Relaxed structures from a DFT study of Ru at the Σ11 (332)[1-10] symmetric tilt grain boundary in fcc Cu

They can include metastable forms and reference structures, such as a clean host or a free molecule. Learned potentials proposed many of the starting structures, and made any amorphous part.

A periodic cell (Cu247Ru), relaxed in r2SCAN with the first 40 atoms held:
248
Lattice="10.1135 0 0 5.0567 11.8591 0 0 0 24.1077" pbc="T T T"
Cu 1.264 0.145 0.593
Cu 3.793 0.145 0.593
Cu 6.321 0.145 0.593
Cu 8.849 0.145 0.593
Cu 2.528 2.314 0.646
Cu 5.057 2.314 0.646
Cu 7.585 2.314 0.646
Cu 10.113 2.314 0.646
Cu 3.793 4.415 1.07
Cu 6.321 4.415 1.07
Cu 8.849 4.415 1.07
Cu 11.377 4.415 1.07
Cu 5.057 6.715 1.414
Cu 7.585 6.715 1.414
Cu 10.113 6.715 1.414
Cu 12.641 6.715 1.414
Cu 6.321 8.959 1.498
Cu 8.849 8.959 1.498
Cu 11.377 8.959 1.498
Cu 13.906 8.959 1.498
Cu 3.793 3.03 22.609
Cu 6.321 3.03 22.609
Cu 8.849 3.03 22.609
Cu 11.377 3.03 22.609
Cu 2.528 0.786 22.694
Cu 5.057 0.786 22.694
Cu 7.585 0.786 22.694
Cu 10.113 0.786 22.694
Cu 6.321 10.344 23.037
Cu 8.849 10.344 23.037
Cu 11.377 10.344 23.037
Cu 13.906 10.344 23.037
Cu 3.793 6.074 23.515
Cu 6.321 6.074 23.515
Cu 8.849 6.074 23.515
Cu 11.377 6.074 23.515
Cu 5.057 8.244 23.462
Cu 7.585 8.244 23.462
Cu 10.113 8.244 23.462
Cu 12.641 8.244 23.462
Cu 5.056 10.945 2.363
Cu 7.584 10.945 2.362
Cu 10.113 10.945 2.36
Cu 12.642 10.945 2.362
Cu 1.263 1.304 2.697
Cu 3.791 1.306 2.694
Cu 6.321 1.306 2.694
Cu 8.849 1.304 2.697
Cu 2.527 3.448 2.983
Cu 5.056 3.449 2.984
Cu 7.585 3.449 2.984
Cu 10.112 3.448 2.979
Cu 3.792 5.649 3.295
Cu 6.32 5.649 3.296
Cu 8.848 5.647 3.294
Cu 11.378 5.646 3.295
Cu 5.055 7.88 3.577
Cu 7.583 7.879 3.579
Cu 10.113 7.878 3.574
Cu 12.641 7.88 3.579
Cu 6.32 9.932 4.185
Cu 8.847 9.93 4.179
Cu 11.376 9.93 4.18
Cu 13.904 9.932 4.186
Cu 2.525 0.225 4.61
Cu 5.055 0.226 4.604
Cu 7.585 0.225 4.61
Cu 10.112 0.223 4.618
Cu 1.26 2.406 4.914
Cu 3.789 2.407 4.914
Cu 6.32 2.407 4.915
Cu 8.849 2.407 4.915
Cu 2.529 4.587 5.21
Cu 5.056 4.589 5.21
Cu 7.582 4.588 5.21
Cu 10.112 4.586 5.205
Cu 3.794 6.782 5.519
Cu 6.319 6.783 5.519
Cu 8.847 6.777 5.513
Cu 11.378 6.777 5.514
Cu 5.056 8.895 6.025
Cu 7.584 8.892 6.028
Cu 10.112 8.884 6.014
Cu 12.64 8.893 6.027
Cu 6.323 11 6.54
Cu 8.846 11.001 6.515
Cu 11.38 11.002 6.516
Cu 13.903 11 6.541
Cu 2.524 1.339 6.833
Cu 5.056 1.339 6.828
Cu 7.589 1.339 6.834
Cu 10.114 1.335 6.842
Cu 3.796 3.517 7.134
Cu 6.32 3.517 7.135
Cu 8.85 3.518 7.13
Cu 11.379 3.518 7.129
Cu 2.532 5.697 7.436
Cu 5.057 5.702 7.441
Cu 7.582 5.697 7.436
Cu 10.113 5.693 7.43
Cu 8.844 7.84 7.858
Cu 11.38 7.84 7.858
Cu 3.791 7.857 7.866
Cu 6.319 7.857 7.866
Cu 10.113 9.885 8.415
Cu 5.056 9.907 8.485
Cu 7.591 9.9 8.493
Cu 12.634 9.902 8.491
Cu 3.781 0.277 8.725
Cu 6.327 0.279 8.727
Cu 1.259 0.28 8.758
Cu 8.849 0.281 8.758
Cu 2.525 2.479 9.063
Cu 5.056 2.464 9.068
Cu 7.587 2.48 9.065
Cu 10.112 2.482 9.064
Cu 3.796 4.615 9.357
Cu 6.313 4.615 9.357
Cu 8.845 4.622 9.353
Cu 11.377 4.622 9.352
Cu 5.052 6.849 9.689
Cu 7.572 6.83 9.681
Cu 10.109 6.824 9.672
Cu 12.645 6.832 9.682
Cu 3.784 8.83 10.566
Cu 6.318 8.829 10.564
Cu 8.844 8.784 10.572
Cu 11.371 8.787 10.574
Ru 10.107 11.048 10.645
Cu 5.051 11.078 10.649
Cu 7.556 11.083 10.652
Cu 12.659 11.088 10.651
Cu 1.256 1.524 10.986
Cu 3.779 1.508 10.974
Cu 6.329 1.511 10.976
Cu 8.855 1.525 10.987
Cu 2.526 3.618 11.402
Cu 5.052 3.607 11.408
Cu 7.58 3.619 11.403
Cu 10.109 3.628 11.402
Cu 3.789 5.785 11.46
Cu 6.312 5.785 11.459
Cu 8.841 5.797 11.456
Cu 11.375 5.797 11.456
Cu 10.109 9.55 12.744
Cu 5.052 9.559 12.704
Cu 7.583 9.559 12.703
Cu 12.634 9.559 12.701
Cu 6.311 11.735 12.66
Cu 8.832 11.746 12.682
Cu 11.386 11.745 12.68
Cu 13.906 11.735 12.659
Cu 8.843 7.446 13.129
Cu 11.373 7.445 13.13
Cu 3.786 7.455 13.115
Cu 6.317 7.455 13.115
Cu 1.26 2.905 13.54
Cu 8.846 2.906 13.54
Cu 2.521 5.149 13.464
Cu 5.051 5.148 13.464
Cu 7.581 5.151 13.463
Cu 10.108 5.15 13.46
Cu 3.786 2.907 13.555
Cu 6.32 2.909 13.556
Cu 2.515 0.929 14.444
Cu 5.053 0.93 14.443
Cu 7.59 0.931 14.442
Cu 10.109 0.931 14.432
Cu 6.318 10.562 14.755
Cu 8.844 10.563 14.767
Cu 11.375 10.564 14.767
Cu 13.901 10.562 14.754
Cu 5.053 8.415 15.036
Cu 7.581 8.416 15.036
Cu 10.11 8.409 15.05
Cu 12.638 8.417 15.035
Cu 3.789 6.215 15.346
Cu 6.316 6.214 15.346
Cu 8.845 6.21 15.352
Cu 11.373 6.21 15.352
Cu 2.524 3.981 15.63
Cu 5.054 3.979 15.629
Cu 7.585 3.981 15.629
Cu 10.111 3.979 15.626
Cu 1.257 1.935 16.26
Cu 3.788 1.933 16.254
Cu 6.321 1.933 16.255
Cu 8.851 1.935 16.26
Cu 5.055 11.636 16.673
Cu 7.583 11.636 16.679
Cu 10.111 11.637 16.683
Cu 12.641 11.636 16.678
Cu 6.319 9.454 16.974
Cu 8.848 9.452 16.978
Cu 11.377 9.453 16.977
Cu 13.906 9.454 16.974
Cu 5.054 7.271 17.262
Cu 7.583 7.27 17.263
Cu 10.111 7.267 17.272
Cu 12.639 7.271 17.262
Cu 3.791 5.078 17.57
Cu 6.319 5.078 17.57
Cu 8.849 5.076 17.574
Cu 11.375 5.076 17.574
Cu 2.526 2.971 18.089
Cu 5.054 2.97 18.089
Cu 7.582 2.971 18.089
Cu 10.111 2.973 18.097
Cu 1.261 0.856 18.595
Cu 3.789 0.858 18.597
Cu 6.318 0.858 18.596
Cu 8.846 0.857 18.594
Cu 5.055 10.522 18.899
Cu 7.584 10.52 18.9
Cu 10.112 10.521 18.902
Cu 12.64 10.52 18.9
Cu 3.79 8.338 19.188
Cu 6.317 8.338 19.188
Cu 8.846 8.338 19.189
Cu 11.375 8.338 19.189
Cu 5.054 6.158 19.49
Cu 7.582 6.158 19.492
Cu 10.111 6.157 19.498
Cu 12.639 6.158 19.492
Cu 3.79 4.009 19.925
Cu 6.318 4.009 19.926
Cu 8.845 4.008 19.929
Cu 11.377 4.008 19.929
Cu 2.526 1.956 20.534
Cu 5.054 1.956 20.535
Cu 7.583 1.955 20.533
Cu 10.112 1.954 20.533
Cu 6.321 11.58 20.813
Cu 8.849 11.58 20.813
Cu 11.378 11.58 20.813
Cu 13.905 11.58 20.813
Cu 5.056 9.379 21.122
Cu 7.584 9.379 21.123
Cu 10.113 9.378 21.124
Cu 12.642 9.379 21.123
Cu 3.792 7.236 21.41
Cu 6.319 7.235 21.41
Cu 8.848 7.236 21.411
Cu 11.378 7.236 21.411
Cu 2.529 5.018 21.747
Cu 5.056 5.018 21.745
Cu 7.583 5.018 21.747
Cu 10.113 5.017 21.748

A periodic cell (Cu247Ru), relaxed in r2SCAN with the first 40 atoms held:
248
Lattice="10.1135 0 0 5.0567 11.8591 0 0 0 24.1077" pbc="T T T"
Cu 1.264 0.145 0.593
Cu 3.793 0.145 0.593
Cu 6.321 0.145 0.593
Cu 8.849 0.145 0.593
Cu 2.528 2.314 0.646
Cu 5.057 2.314 0.646
Cu 7.585 2.314 0.646
Cu 10.113 2.314 0.646
Cu 3.793 4.415 1.07
Cu 6.321 4.415 1.07
Cu 8.849 4.415 1.07
Cu 11.377 4.415 1.07
Cu 5.057 6.715 1.414
Cu 7.585 6.715 1.414
Cu 10.113 6.715 1.414
Cu 12.641 6.715 1.414
Cu 6.321 8.959 1.498
Cu 8.849 8.959 1.498
Cu 11.377 8.959 1.498
Cu 13.906 8.959 1.498
Cu 3.793 3.03 22.609
Cu 6.321 3.03 22.609
Cu 8.849 3.03 22.609
Cu 11.377 3.03 22.609
Cu 2.528 0.786 22.694
Cu 5.057 0.786 22.694
Cu 7.585 0.786 22.694
Cu 10.113 0.786 22.694
Cu 6.321 10.344 23.037
Cu 8.849 10.344 23.037
Cu 11.377 10.344 23.037
Cu 13.906 10.344 23.037
Cu 3.793 6.074 23.515
Cu 6.321 6.074 23.515
Cu 8.849 6.074 23.515
Cu 11.377 6.074 23.515
Cu 5.057 8.244 23.462
Cu 7.585 8.244 23.462
Cu 10.113 8.244 23.462
Cu 12.641 8.244 23.462
Cu 5.056 10.946 2.363
Cu 7.585 10.947 2.363
Cu 10.113 10.946 2.363
Cu 12.642 10.946 2.363
Cu 1.264 1.306 2.699
Cu 3.792 1.305 2.699
Cu 6.32 1.306 2.697
Cu 8.849 1.306 2.698
Cu 2.527 3.45 2.985
Cu 5.057 3.449 2.985
Cu 7.584 3.449 2.985
Cu 10.112 3.449 2.985
Cu 3.791 5.652 3.296
Cu 6.32 5.651 3.292
Cu 8.85 5.651 3.295
Cu 11.378 5.651 3.296
Cu 5.056 7.885 3.576
Cu 7.586 7.885 3.576
Cu 10.113 7.886 3.574
Cu 12.641 7.886 3.574
Cu 6.32 9.938 4.183
Cu 8.848 9.939 4.187
Cu 11.376 9.938 4.185
Cu 13.904 9.939 4.187
Cu 2.526 0.228 4.618
Cu 5.055 0.228 4.617
Cu 7.583 0.228 4.617
Cu 10.111 0.228 4.617
Cu 1.262 2.41 4.921
Cu 3.791 2.409 4.919
Cu 6.319 2.407 4.922
Cu 8.848 2.409 4.92
Cu 2.527 4.593 5.211
Cu 5.056 4.594 5.206
Cu 7.585 4.594 5.205
Cu 10.113 4.593 5.21
Cu 3.791 6.789 5.515
Cu 6.322 6.788 5.513
Cu 8.851 6.788 5.515
Cu 11.378 6.789 5.513
Cu 5.056 8.901 6.023
Cu 7.585 8.902 6.023
Cu 10.114 8.901 6.023
Cu 12.64 8.9 6.023
Cu 6.32 11.01 6.543
Cu 8.847 11.008 6.544
Cu 11.377 11.009 6.541
Cu 13.906 11.008 6.544
Cu 2.53 1.341 6.844
Cu 5.055 1.341 6.846
Cu 7.588 1.341 6.846
Cu 10.113 1.341 6.844
Cu 3.793 3.527 7.132
Cu 6.324 3.529 7.126
Cu 8.853 3.527 7.132
Cu 11.379 3.524 7.138
Cu 2.527 5.708 7.436
Cu 5.057 5.708 7.431
Cu 7.588 5.708 7.43
Cu 10.118 5.708 7.435
Cu 3.791 7.862 7.858
Cu 6.32 7.86 7.854
Cu 8.85 7.863 7.857
Cu 11.377 7.864 7.861
Cu 5.059 9.908 8.485
Cu 7.58 9.91 8.486
Cu 10.111 9.911 8.483
Cu 12.642 9.91 8.484
Cu 1.264 0.294 8.77
Cu 3.792 0.284 8.767
Cu 6.32 0.287 8.762
Cu 8.849 0.282 8.768
Cu 2.537 2.485 9.072
Cu 5.064 2.495 9.058
Cu 7.58 2.494 9.059
Cu 10.108 2.483 9.072
Cu 6.321 4.639 9.349
Cu 3.793 4.638 9.352
Cu 8.849 4.636 9.351
Cu 11.378 4.629 9.358
Cu 5.053 6.855 9.674
Cu 7.583 6.854 9.673
Cu 10.112 6.852 9.679
Cu 12.636 6.852 9.68
Cu 3.786 8.829 10.561
Cu 6.316 8.812 10.581
Cu 8.846 8.83 10.562
Cu 11.372 8.832 10.568
Cu 10.11 11.08 10.646
Cu 12.636 11.079 10.645
Cu 5.053 11.059 10.651
Cu 7.583 11.06 10.653
Cu 3.829 1.539 10.983
Cu 6.322 1.527 10.978
Cu 8.816 1.536 10.981
Ru 1.266 1.519 11.077
Cu 5.066 3.64 11.4
Cu 7.572 3.638 11.401
Cu 2.548 3.659 11.406
Cu 10.088 3.656 11.405
Cu 3.795 5.818 11.455
Cu 6.317 5.812 11.451
Cu 8.838 5.815 11.454
Cu 11.373 5.81 11.458
Cu 8.833 11.727 12.639
Cu 11.371 11.729 12.645
Cu 13.91 11.724 12.639
Cu 5.041 9.517 12.715
Cu 7.592 9.518 12.715
Cu 10.11 9.556 12.706
Cu 12.636 9.555 12.705
Cu 6.315 11.616 12.7
Cu 3.777 7.444 13.14
Cu 6.315 7.434 13.142
Cu 8.853 7.444 13.138
Cu 11.372 7.457 13.13
Cu 1.26 2.906 13.514
Cu 3.789 2.9 13.534
Cu 6.316 2.899 13.542
Cu 8.845 2.902 13.536
Cu 5.05 5.147 13.46
Cu 7.58 5.147 13.46
Cu 2.525 5.159 13.464
Cu 10.107 5.158 13.464
Cu 2.514 0.923 14.408
Cu 5.049 0.917 14.417
Cu 7.585 0.918 14.415
Cu 10.119 0.923 14.407
Cu 8.842 10.559 14.748
Cu 11.374 10.561 14.75
Cu 13.906 10.559 14.749
Cu 6.317 10.526 14.791
Cu 10.112 8.416 15.047
Cu 12.636 8.416 15.047
Cu 5.049 8.4 15.054
Cu 7.586 8.401 15.053
Cu 11.373 6.208 15.349
Cu 3.788 6.205 15.355
Cu 6.316 6.2 15.355
Cu 8.845 6.206 15.354
Cu 2.523 3.973 15.619
Cu 5.05 3.97 15.62
Cu 7.586 3.97 15.62
Cu 10.114 3.974 15.62
Cu 1.262 1.928 16.242
Cu 3.786 1.922 16.236
Cu 6.319 1.924 16.239
Cu 8.852 1.923 16.235
Cu 5.057 11.636 16.668
Cu 7.584 11.635 16.667
Cu 10.113 11.633 16.668
Cu 12.64 11.633 16.668
Cu 6.321 9.443 16.993
Cu 8.848 9.454 16.976
Cu 11.378 9.455 16.975
Cu 13.906 9.454 16.977
Cu 5.054 7.263 17.272
Cu 7.582 7.263 17.271
Cu 10.111 7.267 17.265
Cu 12.638 7.267 17.266
Cu 3.789 5.071 17.571
Cu 6.319 5.066 17.569
Cu 8.849 5.071 17.571
Cu 11.376 5.073 17.572
Cu 2.527 2.964 18.081
Cu 5.053 2.962 18.079
Cu 7.585 2.962 18.078
Cu 10.111 2.964 18.081
Cu 1.262 0.855 18.591
Cu 3.79 0.853 18.589
Cu 6.318 0.854 18.589
Cu 8.847 0.853 18.588
Cu 5.056 10.522 18.898
Cu 7.584 10.522 18.898
Cu 10.112 10.52 18.897
Cu 12.641 10.52 18.898
Cu 3.789 8.336 19.189
Cu 6.317 8.333 19.197
Cu 8.845 8.335 19.189
Cu 11.374 8.337 19.187
Cu 5.053 6.152 19.493
Cu 7.581 6.152 19.493
Cu 10.11 6.155 19.494
Cu 12.638 6.156 19.494
Cu 3.79 4.004 19.922
Cu 6.319 4.002 19.921
Cu 8.847 4.004 19.921
Cu 11.375 4.004 19.922
Cu 2.527 1.952 20.53
Cu 5.054 1.951 20.531
Cu 7.583 1.951 20.53
Cu 10.112 1.952 20.53
Cu 6.321 11.58 20.814
Cu 8.849 11.579 20.812
Cu 11.377 11.579 20.811
Cu 13.906 11.579 20.812
Cu 5.055 9.379 21.122
Cu 7.585 9.379 21.122
Cu 10.112 9.378 21.123
Cu 12.641 9.378 21.123
Cu 3.792 7.234 21.411
Cu 6.32 7.234 21.413
Cu 8.847 7.234 21.411
Cu 11.376 7.236 21.411
Cu 2.527 5.015 21.745
Cu 5.056 5.015 21.744
Cu 7.584 5.015 21.744
Cu 10.112 5.015 21.744

A periodic cell (Cu247Ru), relaxed in r2SCAN with the first 40 atoms held:
248
Lattice="10.1135 0 0 5.0567 11.8591 0 0 0 24.1077" pbc="T T T"
Cu 1.264 0.145 0.593
Cu 3.793 0.145 0.593
Cu 6.321 0.145 0.593
Cu 8.849 0.145 0.593
Cu 2.528 2.314 0.646
Cu 5.057 2.314 0.646
Cu 7.585 2.314 0.646
Cu 10.113 2.314 0.646
Cu 3.793 4.415 1.07
Cu 6.321 4.415 1.07
Cu 8.849 4.415 1.07
Cu 11.377 4.415 1.07
Cu 5.057 6.715 1.414
Cu 7.585 6.715 1.414
Cu 10.113 6.715 1.414
Cu 12.641 6.715 1.414
Cu 6.321 8.959 1.498
Cu 8.849 8.959 1.498
Cu 11.377 8.959 1.498
Cu 13.906 8.959 1.498
Cu 3.793 3.03 22.609
Cu 6.321 3.03 22.609
Cu 8.849 3.03 22.609
Cu 11.377 3.03 22.609
Cu 2.528 0.786 22.694
Cu 5.057 0.786 22.694
Cu 7.585 0.786 22.694
Cu 10.113 0.786 22.694
Cu 6.321 10.344 23.037
Cu 8.849 10.344 23.037
Cu 11.377 10.344 23.037
Cu 13.906 10.344 23.037
Cu 3.793 6.074 23.515
Cu 6.321 6.074 23.515
Cu 8.849 6.074 23.515
Cu 11.377 6.074 23.515
Cu 5.057 8.244 23.462
Cu 7.585 8.244 23.462
Cu 10.113 8.244 23.462
Cu 12.641 8.244 23.462
Cu 5.056 10.946 2.361
Cu 7.585 10.946 2.362
Cu 10.114 10.945 2.365
Cu 12.641 10.945 2.364
Cu 1.263 1.305 2.696
Cu 3.793 1.304 2.697
Cu 6.32 1.304 2.701
Cu 8.847 1.304 2.697
Cu 2.527 3.448 2.984
Cu 5.057 3.449 2.983
Cu 7.583 3.449 2.982
Cu 10.112 3.448 2.984
Cu 3.79 5.649 3.295
Cu 8.85 5.649 3.295
Cu 6.32 5.65 3.294
Cu 11.376 5.651 3.295
Cu 5.053 7.882 3.573
Cu 7.586 7.882 3.574
Cu 10.113 7.886 3.575
Cu 12.639 7.886 3.574
Cu 6.319 9.932 4.179
Cu 8.846 9.938 4.188
Cu 11.375 9.94 4.189
Cu 13.904 9.938 4.188
Cu 2.528 0.227 4.611
Cu 5.053 0.226 4.621
Cu 7.584 0.227 4.621
Cu 10.11 0.227 4.611
Cu 1.261 2.408 4.917
Cu 3.793 2.411 4.917
Cu 6.319 2.406 4.92
Cu 8.843 2.411 4.916
Cu 2.525 4.589 5.21
Cu 5.055 4.591 5.207
Cu 7.583 4.591 5.206
Cu 10.113 4.59 5.209
Cu 3.789 6.784 5.512
Cu 6.319 6.784 5.511
Cu 8.849 6.785 5.512
Cu 11.376 6.788 5.514
Cu 5.053 8.893 6.021
Cu 7.584 8.894 6.021
Cu 10.11 8.899 6.024
Cu 12.64 8.899 6.025
Cu 6.32 10.996 6.515
Cu 8.847 11.003 6.545
Cu 11.376 11.005 6.547
Cu 13.905 11.003 6.546
Cu 2.54 1.347 6.83
Cu 5.058 1.34 6.847
Cu 7.579 1.34 6.848
Cu 10.098 1.346 6.829
Cu 3.794 3.527 7.133
Cu 6.321 3.525 7.131
Cu 8.847 3.527 7.132
Cu 11.377 3.517 7.135
Cu 2.524 5.699 7.433
Cu 5.056 5.705 7.431
Cu 7.583 5.705 7.43
Cu 10.115 5.7 7.433
Cu 3.786 7.848 7.854
Cu 8.85 7.849 7.855
Cu 6.318 7.852 7.854
Cu 11.374 7.856 7.857
Cu 5.048 9.884 8.491
Cu 7.587 9.886 8.492
Cu 10.11 9.899 8.491
Cu 12.637 9.897 8.49
Ru 1.259 0.288 8.776
Cu 3.812 0.28 8.769
Cu 6.317 0.279 8.766
Cu 8.822 0.277 8.77
Cu 2.536 2.504 9.079
Cu 5.056 2.488 9.07
Cu 7.58 2.487 9.069
Cu 10.1 2.503 9.077
Cu 6.317 4.633 9.35
Cu 3.793 4.641 9.351
Cu 8.841 4.639 9.351
Cu 11.373 4.64 9.353
Cu 5.053 6.856 9.677
Cu 7.579 6.855 9.678
Cu 10.107 6.852 9.679
Cu 12.636 6.852 9.678
Cu 3.783 8.809 10.593
Cu 6.315 8.809 10.602
Cu 8.846 8.811 10.593
Cu 11.372 8.82 10.578
Cu 5.038 11.046 10.673
Cu 7.593 11.048 10.673
Cu 10.113 11.07 10.653
Cu 12.632 11.069 10.653
Cu 1.261 1.54 11.028
Cu 3.793 1.524 10.993
Cu 6.318 1.522 10.986
Cu 8.842 1.524 10.992
Cu 2.528 3.639 11.401
Cu 5.052 3.631 11.397
Cu 7.58 3.63 11.397
Cu 10.105 3.638 11.4
Cu 3.787 5.806 11.454
Cu 6.315 5.804 11.453
Cu 8.842 5.805 11.455
Cu 11.371 5.81 11.457
Cu 5.047 9.548 12.731
Cu 7.587 9.549 12.73
Cu 10.11 9.555 12.711
Cu 12.638 9.555 12.712
Cu 6.316 11.714 12.656
Cu 8.852 11.723 12.659
Cu 11.372 11.73 12.654
Cu 13.893 11.724 12.659
Cu 3.785 7.446 13.132
Cu 8.848 7.446 13.132
Cu 6.317 7.452 13.127
Cu 11.373 7.455 13.129
Cu 1.26 2.896 13.523
Cu 3.788 2.899 13.53
Cu 6.317 2.905 13.538
Cu 8.846 2.899 13.531
Cu 2.521 5.149 13.46
Cu 5.051 5.149 13.459
Cu 7.579 5.149 13.459
Cu 10.109 5.149 13.46
Cu 2.524 0.923 14.422
Cu 5.053 0.926 14.426
Cu 7.58 0.927 14.426
Cu 10.11 0.923 14.422
Cu 6.318 10.559 14.762
Cu 8.845 10.561 14.764
Cu 11.374 10.561 14.756
Cu 13.903 10.562 14.764
Cu 5.053 8.409 15.049
Cu 7.583 8.409 15.049
Cu 10.109 8.415 15.044
Cu 12.64 8.415 15.045
Cu 6.316 6.208 15.348
Cu 8.845 6.207 15.35
Cu 11.373 6.209 15.348
Cu 3.788 6.206 15.35
Cu 2.525 3.973 15.62
Cu 5.052 3.974 15.62
Cu 7.584 3.974 15.62
Cu 10.112 3.973 15.621
Cu 1.262 1.928 16.246
Cu 3.789 1.928 16.247
Cu 6.318 1.93 16.248
Cu 8.848 1.927 16.248
Cu 5.056 11.637 16.677
Cu 7.583 11.637 16.676
Cu 10.112 11.636 16.673
Cu 12.639 11.636 16.673
Cu 6.32 9.453 16.977
Cu 8.848 9.454 16.98
Cu 11.377 9.453 16.978
Cu 13.906 9.454 16.98
Cu 5.054 7.266 17.268
Cu 7.583 7.266 17.268
Cu 10.111 7.268 17.264
Cu 12.639 7.268 17.264
Cu 3.79 5.073 17.569
Cu 6.319 5.072 17.566
Cu 8.849 5.073 17.569
Cu 11.376 5.073 17.569
Cu 2.526 2.967 18.085
Cu 5.054 2.967 18.084
Cu 7.583 2.967 18.084
Cu 10.111 2.967 18.085
Cu 1.261 0.857 18.594
Cu 3.79 0.856 18.594
Cu 6.318 0.857 18.592
Cu 8.846 0.855 18.595
Cu 5.056 10.52 18.901
Cu 7.583 10.521 18.901
Cu 10.112 10.521 18.899
Cu 12.641 10.521 18.899
Cu 3.789 8.336 19.189
Cu 6.318 8.336 19.189
Cu 8.847 8.336 19.189
Cu 11.375 8.336 19.19
Cu 5.054 6.154 19.492
Cu 7.582 6.154 19.492
Cu 10.111 6.156 19.491
Cu 12.638 6.156 19.492
Cu 3.79 4.006 19.924
Cu 6.318 4.006 19.924
Cu 8.847 4.006 19.924
Cu 11.375 4.006 19.924
Cu 2.527 1.954 20.533
Cu 5.055 1.954 20.532
Cu 7.583 1.954 20.532
Cu 10.111 1.954 20.533
Cu 6.321 11.58 20.813
Cu 8.848 11.579 20.813
Cu 11.377 11.581 20.812
Cu 13.906 11.579 20.813
Cu 5.056 9.377 21.123
Cu 7.585 9.377 21.123
Cu 10.113 9.379 21.123
Cu 12.641 9.379 21.123
Cu 3.793 7.234 21.41
Cu 6.321 7.234 21.409
Cu 8.849 7.234 21.41
Cu 11.377 7.235 21.412
Cu 2.527 5.017 21.745
Cu 5.056 5.016 21.746
Cu 7.584 5.016 21.746
Cu 10.113 5.017 21.744
